Relaxed surfaces of La2RuN3 (Immm)

Miller indices refer to the conventional cell with roughly a = 3.9 Å, b = 3.7 Å, c = 12.7 Å. A slab's termination, or an adsorbate's site, needn't be the most stable one. Unless it was free, the lattice is the bulk crystal's, which may come from another functional.

A (001) slab (8 La, 12 N and 4 Ru atoms), relaxed in r2SCAN:
24
Lattice="5.3556 0 0 -0.2663 5.3498 0 0 0 26.3241" pbc="T T F"
N 0 0 7.844
N 2.545 2.675 7.844
La 2.678 0 8.001
La -0.133 2.675 8.001
Ru 0 0 9.886
N 3.95 1.337 9.882
Ru 2.545 2.675 9.886
N 1.139 4.012 9.882
La 2.678 0 11.842
La -0.133 2.675 11.842
N 0 0 12.002
N 2.545 2.675 12.002
N 2.678 0 14.322
N -0.133 2.675 14.322
La 0 0 14.482
La 2.545 2.675 14.482
Ru 2.678 0 16.438
N 1.272 1.337 16.442
Ru -0.133 2.675 16.438
N 3.817 4.012 16.442
La 0 0 18.323
La 2.545 2.675 18.323
N 2.678 0 18.48
N -0.133 2.675 18.48

A (110) slab (16 La, 24 N and 8 Ru atoms), relaxed in r2SCAN:
48
Lattice="5.3564 0 0 0 13.0122 0 0 0 26.3379" pbc="T T F"
N 1.438 0 8.238
N 2.745 4.748 8.913
N 2.745 8.264 8.913
Ru 5.305 0 9.18
La 2.576 1.898 9.215
Ru 2.376 6.506 9.227
La 2.576 11.114 9.215
N 5.267 2.214 9.294
La 5.218 4.479 9.283
La 5.218 8.533 9.283
N 5.267 10.798 9.294
N 3.836 0 10.405
N 1.12 6.506 10.55
N 5.146 4.351 11.722
N 5.146 8.661 11.722
Ru 2.452 0 11.799
La 5.16 1.918 11.807
N 2.507 2.186 11.758
N 2.507 10.826 11.758
La 5.16 11.094 11.807
Ru 5.087 6.506 11.868
La 2.468 4.591 11.972
La 2.468 8.421 11.972
N 1.143 0 13.153
N 3.813 6.506 13.186
La 2.488 1.915 14.366
La 2.488 11.097 14.366
Ru 5.226 0 14.472
La 5.153 4.588 14.532
Ru 2.505 6.506 14.541
La 5.153 8.424 14.532
N 5.167 2.155 14.618
N 2.45 4.319 14.582
N 2.45 8.693 14.582
N 5.167 10.857 14.618
N 3.836 0 15.79
N 1.12 6.506 15.935
N 5.047 4.292 17.045
N 5.047 8.72 17.045
Ru 2.579 0 17.114
La 5.095 2.027 17.056
La 2.381 4.609 17.124
La 2.381 8.404 17.124
La 5.095 10.985 17.056
Ru 5.009 6.506 17.159
N 2.211 1.757 17.429
N 2.211 11.255 17.429
N 3.518 6.506 18.101

A (011) slab (12 La, 18 N and 6 Ru atoms), relaxed in r2SCAN:
36
Lattice="7.0358 0 0 2.1403 7.4596 0 0 0 25.2435" pbc="T T F"
La 1.882 1.478 8.014
La 2.952 5.207 8.014
N 4.04 0.859 8.767
N 5.11 4.589 8.767
Ru 5.991 0.299 8.935
Ru 7.061 4.029 8.935
N 6.613 2.14 8.983
N 7.683 5.869 8.983
N 2.099 3.435 9.376
N 3.169 7.165 9.376
La 4.427 2.766 10.24
La 5.497 6.495 10.24
La 0.843 1.775 11.423
La 1.914 5.505 11.423
N 3.123 1.121 12.189
N 4.193 4.851 12.189
Ru 5.098 0.555 12.622
N 5.633 2.42 12.622
Ru 6.168 4.285 12.622
N 6.703 6.149 12.622
N 1.108 3.718 13.055
N 2.178 7.448 13.055
La 3.387 3.064 13.821
La 4.458 6.794 13.821
La 6.84 2.074 15.003
La 7.91 5.803 15.003
N 2.132 1.405 15.868
N 3.202 5.134 15.868
Ru 4.205 0.811 16.309
N 4.654 2.7 16.26
Ru 5.275 4.541 16.309
N 5.724 6.429 16.26
N 6.157 0.251 16.477
N 7.227 3.98 16.477
La 2.349 3.362 17.229
La 3.419 7.092 17.229

A (013) slab (16 La, 24 N and 8 Ru atoms, net moment 0.1 μB), relaxed in r2SCAN:
48
Lattice="7.7606 0 0 1.9393 8.5439 0 0 0 26.9888" pbc="T T F"
N 1.922 0 8.277
N 4.017 3.204 8.284
La 5.64 7.407 9.035
La 2.068 7.459 9.035
N 1.801 4.749 9.127
Ru 3.753 4.66 9.148
N 5.984 4.693 9.235
La 1.974 1.984 9.415
Ru 7.765 5.005 9.407
La 5.815 2.168 9.678
N 3.907 6.242 10.413
N 7.7 0.749 10.561
N 3.936 0.754 10.551
N 7.77 6.33 10.774
La 1.926 5.008 11.983
La 5.812 5.028 11.996
N 1.943 2.337 12.066
Ru 3.846 2.384 12.1
N 5.828 2.403 12.125
Ru 7.805 2.367 12.103
La 3.879 8.262 12.246
La 7.757 8.267 12.24
N 3.831 3.999 13.526
N 7.819 3.994 13.537
N 1.988 6.938 13.463
N 5.76 6.943 13.452
La 1.94 2.675 14.743
La 5.822 2.67 14.749
Ru 0.034 0.008 14.889
Ru 3.836 0.026 14.886
N 1.937 0.056 14.923
N 7.752 8.534 14.863
La 3.893 5.928 15.006
La 7.768 5.909 14.993
N 5.809 4.607 16.215
N 3.94 1.644 16.428
N 7.704 1.639 16.437
N 1.912 4.694 16.576
La 5.825 0.225 17.311
La 1.906 0.409 17.573
Ru 5.814 5.932 17.582
N 7.596 6.244 17.754
Ru 2.066 6.277 17.84
N 4.018 6.188 17.862
La 3.751 3.478 17.954
La 7.94 3.53 17.953
N 1.958 2.392 18.711
N 1.802 7.733 18.705
